Relaxed point defects in SrTl2O2 (P63mc)

Each is one defect in a periodic cell, named by the atoms that it adds and removes. Nearby atoms may have rearranged, and its site needn't be the most stable one. Unless it was free, the lattice is the bulk crystal's, which may come from another functional.

Cl in place of one O atom (ClO27Sr14Tl28, charge +1), relaxed in r2SCAN+rVV10:
70
Lattice="-7.1876 -6.2246 0 1.7969 -9.337 0 -3.5938 0 18.3404" pbc="T T T"
Tl -3.531 -12.413 1.566
Tl -5.34 -9.308 1.564
Tl -1.743 -9.291 1.561
Tl -7.129 -6.191 1.592
Tl -3.535 -6.172 1.57
Tl 0.036 -6.192 1.57
Tl -1.735 -3.092 1.569
O -5.348 -11.352 3.109
O -1.765 -11.407 3.11
O -3.51 -8.285 3.108
O -1.746 -5.157 3.12
O 0.083 -8.293 3.158
O -7.139 -8.239 3.161
O -5.369 -5.177 3.164
Sr -5.342 -13.351 4.465
Sr -3.537 -10.354 4.542
Sr -7.146 -10.319 4.542
Sr -5.246 -7.292 4.466
Sr -1.712 -7.239 4.535
Sr -3.561 -4.144 4.542
Sr -1.838 -1.065 4.475
O -7.135 -12.41 5.977
O -3.526 -12.417 5.995
O -5.33 -9.335 5.982
O -1.76 -9.293 5.984
O -3.524 -6.211 5.981
O -1.758 -3.096 5.984
Cl -7.125 -6.197 6.349
Tl -1.729 -5.162 7.445
Tl -5.276 -11.504 7.494
Tl -3.677 -8.253 7.493
Tl -3.452 -1.917 7.497
Tl -7.105 -8.744 7.791
Tl -0.353 -8.054 7.79
Tl -4.93 -4.897 7.783
Tl -7.22 -12.46 10.848
Tl -7.226 -6.272 10.809
Tl -3.618 -6.292 10.835
Tl -5.405 -9.392 10.858
Tl -1.848 -9.386 10.85
Tl -1.854 -3.165 10.851
Tl -5.433 -3.138 10.856
O -9.01 -7.292 12.329
O -5.435 -7.294 12.333
O -7.227 -4.2 12.332
O -3.632 -4.194 12.346
O -7.223 -10.411 12.36
O -3.625 -10.413 12.37
O -1.834 -7.298 12.354
Sr -7.224 -14.561 13.781
Sr -5.426 -11.454 13.788
Sr -7.226 -8.336 13.776
Sr -3.633 -8.335 13.79
Sr -5.43 -5.222 13.776
Sr -1.834 -5.223 13.791
Sr -3.623 -2.114 13.781
O -7.221 -12.486 15.205
O -9.02 -9.372 15.206
O -5.435 -9.373 15.205
O -1.835 -9.375 15.2
O -7.222 -6.259 15.2
O -3.641 -6.26 15.204
O -5.425 -3.149 15.201
Tl -9.029 -13.535 16.719
Tl -7.238 -10.415 16.722
Tl -3.639 -10.417 16.726
Tl -9.031 -7.299 16.723
Tl -5.44 -7.304 16.721
Tl -7.232 -4.195 16.716
Tl -3.642 -4.195 16.716

Cl in place of one O atom (ClO27Sr14Tl28, charge -1), relaxed in r2SCAN+rVV10:
70
Lattice="-7.1876 -6.2246 0 1.7969 -9.337 0 -3.5938 0 18.3404" pbc="T T T"
Tl -3.53 -12.439 1.512
Tl -5.368 -9.298 1.519
Tl -1.764 -9.316 1.525
Tl -3.56 -6.182 1.55
Tl -0.002 -6.195 1.504
Tl -7.149 -6.232 1.567
Tl -1.769 -3.1 1.555
O -1.798 -11.461 3.033
O -5.381 -11.375 2.966
O -3.542 -8.313 3.01
O 0.046 -8.338 3.038
O -1.778 -5.178 3.029
O -7.157 -8.248 3.087
O -5.358 -5.221 3.08
Sr -5.362 -13.393 4.351
Sr -7.179 -10.353 4.493
Sr -3.584 -10.407 4.499
Sr -5.243 -7.327 4.47
Sr -1.722 -7.292 4.511
Sr -1.895 -1.107 4.469
Sr -3.575 -4.204 4.591
O -3.617 -12.458 5.836
O -7.095 -12.419 5.8
O -1.837 -9.346 5.812
O -5.393 -9.352 5.871
O -3.487 -6.292 5.872
O -1.748 -3.099 5.888
Cl -7.172 -6.175 6.277
Tl -5.301 -12.096 7.497
Tl -7.216 -8.998 7.639
Tl -3.768 -8.961 7.557
Tl -1.529 -5.805 7.551
Tl -3.554 -2.723 7.653
Tl -0.653 -8.962 7.906
Tl -4.698 -5.795 7.915
Tl -7.19 -12.327 10.835
Tl -5.391 -9.219 10.842
Tl -7.208 -6.1 10.818
Tl -5.398 -2.993 10.833
Tl -1.811 -2.997 10.833
Tl -1.862 -9.225 10.939
Tl -3.522 -6.117 10.929
O -5.402 -13.354 12.405
O -7.202 -10.228 12.419
O -8.997 -7.116 12.415
O -5.396 -7.126 12.401
O -3.599 -4.006 12.432
O -3.609 -10.241 12.459
O -1.805 -7.126 12.483
Sr -7.193 -14.393 13.818
Sr -5.408 -11.285 13.804
Sr -7.201 -8.163 13.795
Sr -3.617 -8.169 13.843
Sr -5.405 -5.055 13.794
Sr -1.8 -5.051 13.83
Sr -3.604 -1.949 13.823
O -7.191 -6.099 15.244
O -5.409 -2.996 15.246
O -7.193 -12.327 15.259
O -8.992 -9.21 15.255
O -5.424 -9.219 15.251
O -1.812 -9.215 15.255
O -3.62 -6.091 15.254
Tl -9.005 -13.393 16.77
Tl -7.206 -10.278 16.766
Tl -3.616 -10.285 16.767
Tl -9.002 -7.162 16.771
Tl -5.425 -7.165 16.761
Tl -7.202 -4.054 16.766
Tl -3.62 -4.053 16.766

Cl in place of one O atom (ClO27Sr14Tl28, atomic moments summing to 0.5 μB), loosely relaxed in r2SCAN+rVV10:
70
Lattice="-7.1876 -6.2246 0 1.7969 -9.337 0 -3.5938 0 18.3404" pbc="T T T"
Tl -5.327 -9.326 1.546
Tl -3.515 -12.441 1.55
Tl -1.735 -9.319 1.558
Tl -7.123 -6.222 1.578
Tl -3.524 -6.2 1.576
Tl 0.031 -6.209 1.554
Tl -1.739 -3.113 1.564
O -5.34 -11.383 3.037
O -1.758 -11.457 3.085
O -7.13 -8.254 3.112
O -3.497 -8.324 3.081
O 0.08 -8.332 3.108
O -5.34 -5.214 3.121
O -1.745 -5.194 3.087
Sr -5.333 -13.387 4.417
Sr -3.543 -10.412 4.529
Sr -7.136 -10.344 4.507
Sr -5.231 -7.326 4.453
Sr -1.84 -1.101 4.468
Sr -1.685 -7.288 4.552
Sr -3.541 -4.198 4.565
O -3.546 -12.481 5.924
O -7.086 -12.4 5.855
O -5.332 -9.357 5.919
O -1.787 -9.377 5.925
O -1.726 -3.122 5.926
O -3.505 -6.29 5.955
Cl -7.119 -6.203 6.293
Tl -5.302 -11.715 7.461
Tl -3.694 -8.446 7.471
Tl -1.587 -5.466 7.498
Tl -3.416 -2.186 7.526
Tl -7.15 -8.849 7.727
Tl -4.829 -5.117 7.787
Tl -0.452 -8.489 7.935
Tl -7.22 -12.388 10.839
Tl -7.236 -6.183 10.821
Tl -1.855 -3.08 10.833
Tl -5.42 -9.308 10.854
Tl -1.879 -9.317 10.906
Tl -3.604 -6.212 10.866
Tl -5.448 -3.069 10.859
O -5.44 -13.436 12.39
O -7.234 -10.319 12.39
O -3.635 -10.333 12.415
O -9.027 -7.203 12.377
O -5.442 -7.21 12.373
O -1.842 -7.214 12.411
O -3.644 -4.102 12.384
Sr -7.236 -14.478 13.805
Sr -5.44 -11.368 13.801
Sr -7.238 -8.255 13.788
Sr -3.647 -8.254 13.812
Sr -5.439 -5.139 13.791
Sr -1.843 -5.137 13.801
Sr -3.633 -2.038 13.803
O -7.231 -12.405 15.228
O -9.028 -9.297 15.231
O -5.447 -9.295 15.229
O -1.849 -9.3 15.224
O -7.23 -6.184 15.219
O -3.65 -6.18 15.224
O -5.438 -3.073 15.227
Tl -9.033 -13.47 16.733
Tl -7.244 -10.354 16.739
Tl -3.644 -10.355 16.748
Tl -9.036 -7.235 16.74
Tl -5.449 -7.241 16.737
Tl -7.238 -4.137 16.735
Tl -3.649 -4.135 16.733

Cl in place of one O atom (ClO27Sr14Tl28, charge +1), relaxed in HSE06:
70
Lattice="-7.1876 -6.2246 0 1.7969 -9.337 0 -3.5938 0 18.3404" pbc="T T T"
Tl -3.52 -12.414 1.566
Tl -5.341 -9.309 1.566
Tl -1.74 -9.288 1.566
Tl -7.127 -6.189 1.607
Tl -3.522 -6.17 1.571
Tl 0.037 -6.181 1.575
Tl -1.73 -3.092 1.573
O -1.763 -11.407 3.112
O -5.339 -11.344 3.108
O -3.499 -8.281 3.108
O -1.741 -5.152 3.122
O 0.088 -8.286 3.158
O -7.132 -8.234 3.161
O -5.361 -5.174 3.161
Sr -5.336 -13.346 4.46
Sr -7.138 -10.309 4.545
Sr -3.533 -10.346 4.548
Sr -5.235 -7.285 4.46
Sr -1.701 -7.239 4.544
Sr -3.562 -4.145 4.549
Sr -1.831 -1.067 4.466
O -7.128 -12.399 5.983
O -3.535 -12.408 6.001
O -5.316 -9.315 5.988
O -1.745 -9.309 5.99
O -3.513 -6.21 5.989
O -1.76 -3.098 5.988
Cl -7.12 -6.191 6.375
Tl -1.724 -5.158 7.44
Tl -5.269 -11.496 7.491
Tl -3.662 -8.255 7.488
Tl -3.447 -1.918 7.505
Tl -7.1 -8.746 7.792
Tl -0.354 -8.049 7.793
Tl -4.911 -4.882 7.783
Tl -7.229 -12.458 10.85
Tl -1.846 -9.383 10.84
Tl -7.233 -6.274 10.818
Tl -3.622 -6.292 10.839
Tl -1.861 -3.17 10.837
Tl -5.435 -3.147 10.85
Tl -5.41 -9.392 10.856
O -9.021 -7.3 12.321
O -5.443 -7.303 12.327
O -1.846 -7.306 12.344
O -7.23 -4.199 12.325
O -3.635 -4.192 12.339
O -7.23 -10.418 12.352
O -3.631 -10.419 12.357
Sr -7.233 -14.564 13.772
Sr -5.433 -11.456 13.79
Sr -7.233 -8.341 13.775
Sr -3.638 -8.339 13.787
Sr -5.434 -5.228 13.77
Sr -1.842 -5.231 13.784
Sr -3.631 -2.116 13.783
O -7.231 -12.492 15.207
O -9.028 -9.38 15.207
O -5.44 -9.375 15.206
O -1.84 -9.377 15.205
O -7.232 -6.261 15.198
O -3.647 -6.265 15.206
O -5.43 -3.157 15.202
Tl -9.036 -13.536 16.728
Tl -7.24 -10.416 16.715
Tl -3.643 -10.424 16.726
Tl -9.034 -7.307 16.723
Tl -5.452 -7.305 16.713
Tl -7.238 -4.197 16.712
Tl -3.65 -4.201 16.718

Cl in place of one O atom (ClO27Sr14Tl28, charge -1), relaxed in HSE06:
70
Lattice="-7.1876 -6.2246 0 1.7969 -9.337 0 -3.5938 0 18.3404" pbc="T T T"
Tl -3.51 -12.412 1.525
Tl -5.36 -9.279 1.535
Tl -1.754 -9.266 1.54
Tl 0.009 -6.161 1.507
Tl -7.139 -6.216 1.583
Tl -3.556 -6.145 1.577
Tl -1.761 -3.068 1.576
O -5.376 -11.36 2.966
O -1.783 -11.427 3.037
O -3.539 -8.281 3.008
O 0.061 -8.311 3.039
O -1.757 -5.137 3.027
O -7.144 -8.216 3.103
O -5.352 -5.191 3.094
Sr -5.357 -13.372 4.351
Sr -3.577 -10.384 4.506
Sr -7.169 -10.327 4.508
Sr -5.227 -7.297 4.487
Sr -1.717 -7.263 4.514
Sr -1.884 -1.08 4.482
Sr -3.567 -4.168 4.6
O -7.085 -12.391 5.818
O -3.63 -12.431 5.841
O -1.835 -9.311 5.797
O -5.384 -9.313 5.88
O -3.467 -6.235 5.85
O -1.733 -3.061 5.911
Cl -7.161 -6.143 6.319
Tl -5.276 -12.176 7.511
Tl -3.808 -9.062 7.603
Tl -7.223 -8.981 7.625
Tl -1.489 -5.83 7.568
Tl -3.552 -2.787 7.701
Tl -0.704 -9.009 7.878
Tl -4.633 -5.889 7.898
Tl -7.191 -12.34 10.836
Tl -7.214 -6.118 10.799
Tl -5.391 -3.012 10.826
Tl -1.813 -3.015 10.847
Tl -5.389 -9.224 10.851
Tl -1.872 -9.24 10.944
Tl -3.514 -6.137 10.934
O -5.41 -13.363 12.373
O -3.618 -10.254 12.449
O -7.212 -10.24 12.396
O -9.006 -7.127 12.396
O -5.406 -7.144 12.376
O -3.602 -4.016 12.416
O -1.818 -7.135 12.488
Sr -7.2 -14.405 13.809
Sr -5.421 -11.296 13.796
Sr -7.211 -8.177 13.787
Sr -3.629 -8.183 13.844
Sr -5.414 -5.071 13.779
Sr -1.807 -5.055 13.829
Sr -3.612 -1.958 13.819
O -7.199 -12.34 15.246
O -8.999 -9.217 15.248
O -5.441 -9.229 15.242
O -7.197 -6.11 15.225
O -3.633 -6.1 15.243
O -5.422 -3.009 15.229
O -1.821 -9.224 15.252
Tl -7.216 -10.297 16.747
Tl -5.443 -7.177 16.745
Tl -7.213 -4.073 16.742
Tl -3.639 -4.079 16.743
Tl -9.013 -13.415 16.767
Tl -3.63 -10.306 16.76
Tl -9.016 -7.18 16.762

Cl in place of one O atom (ClO27Sr14Tl28, atomic moments summing to 0.5 μB), relaxed in HSE06:
70
Lattice="-7.1876 -6.2246 0 1.7969 -9.337 0 -3.5938 0 18.3404" pbc="T T T"
Tl -3.5 -12.427 1.553
Tl -5.322 -9.321 1.551
Tl -1.738 -9.294 1.569
Tl -7.123 -6.21 1.596
Tl -3.516 -6.177 1.588
Tl 0.032 -6.189 1.558
Tl -1.742 -3.096 1.586
O -5.336 -11.363 3.036
O -1.758 -11.449 3.092
O -3.485 -8.306 3.082
O 0.078 -8.308 3.112
O -7.12 -8.23 3.116
O -5.333 -5.196 3.129
O -1.737 -5.181 3.092
Sr -5.333 -13.371 4.416
Sr -3.538 -10.393 4.544
Sr -7.137 -10.32 4.522
Sr -5.216 -7.306 4.46
Sr -1.839 -1.081 4.469
Sr -1.684 -7.275 4.574
Sr -3.53 -4.19 4.584
O -3.562 -12.469 5.929
O -7.078 -12.366 5.858
O -1.783 -9.371 5.939
O -5.321 -9.322 5.925
O -1.726 -3.078 5.934
O -3.497 -6.274 5.98
Cl -7.112 -6.183 6.312
Tl -5.293 -11.738 7.459
Tl -3.693 -8.47 7.462
Tl -1.554 -5.518 7.536
Tl -3.395 -2.219 7.541
Tl -7.166 -8.852 7.722
Tl -4.794 -5.13 7.792
Tl -0.472 -8.555 7.968
Tl -7.221 -12.394 10.835
Tl -5.425 -9.316 10.843
Tl -7.242 -6.191 10.826
Tl -5.45 -3.085 10.848
Tl -1.858 -3.093 10.816
Tl -1.887 -9.329 10.907
Tl -3.603 -6.227 10.865
O -5.442 -13.441 12.372
O -7.239 -10.326 12.374
O -3.638 -10.34 12.396
O -9.04 -7.215 12.359
O -5.445 -7.226 12.353
O -1.857 -7.226 12.396
O -3.644 -4.109 12.363
Sr -7.24 -14.487 13.791
Sr -5.444 -11.373 13.792
Sr -7.244 -8.259 13.778
Sr -3.653 -8.265 13.811
Sr -5.443 -5.152 13.775
Sr -1.847 -5.147 13.792
Sr -3.642 -2.043 13.8
O -7.234 -12.413 15.22
O -9.031 -9.306 15.22
O -5.458 -9.302 15.223
O -1.852 -9.304 15.222
O -7.236 -6.188 15.211
O -3.657 -6.186 15.217
O -5.445 -3.086 15.218
Tl -9.039 -13.475 16.733
Tl -7.25 -10.363 16.729
Tl -3.645 -10.365 16.738
Tl -9.04 -7.246 16.733
Tl -5.458 -7.25 16.724
Tl -7.243 -4.146 16.727
Tl -3.654 -4.145 16.721
